Relaxed structures: Sc5C

In Sc5C, a fraction x of the C atoms was replaced by B. Every composition used one cell of 12 atoms with 2 of these sites, and the atoms and the lattice relaxed.

Sc5C (C2/m), relaxed in PBEsol (VASP):
{"group": "C2/m", "cell": {"a": 5.646, "b": 3.258, "c": 13.629, "beta": 97.95}, "sites": [["C", "2d", 0, 0.5, 0.5], ["Sc", "2a", 0, 0, 0], ["Sc", "4i", 0.1023, 0.5, 0.8073], ["Sc", "4i", 0.1972, 0, 0.5912]]}

Sc5B (C2/m), relaxed in PBEsol (VASP):
{"group": "C2/m", "cell": {"a": 5.643, "b": 3.248, "c": 13.867, "beta": 97.83}, "sites": [["B", "2d", 0, 0.5, 0.5], ["Sc", "2a", 0, 0, 0], ["Sc", "4i", 0.1038, 0.5, 0.8107], ["Sc", "4i", 0.2034, 0, 0.6073]]}
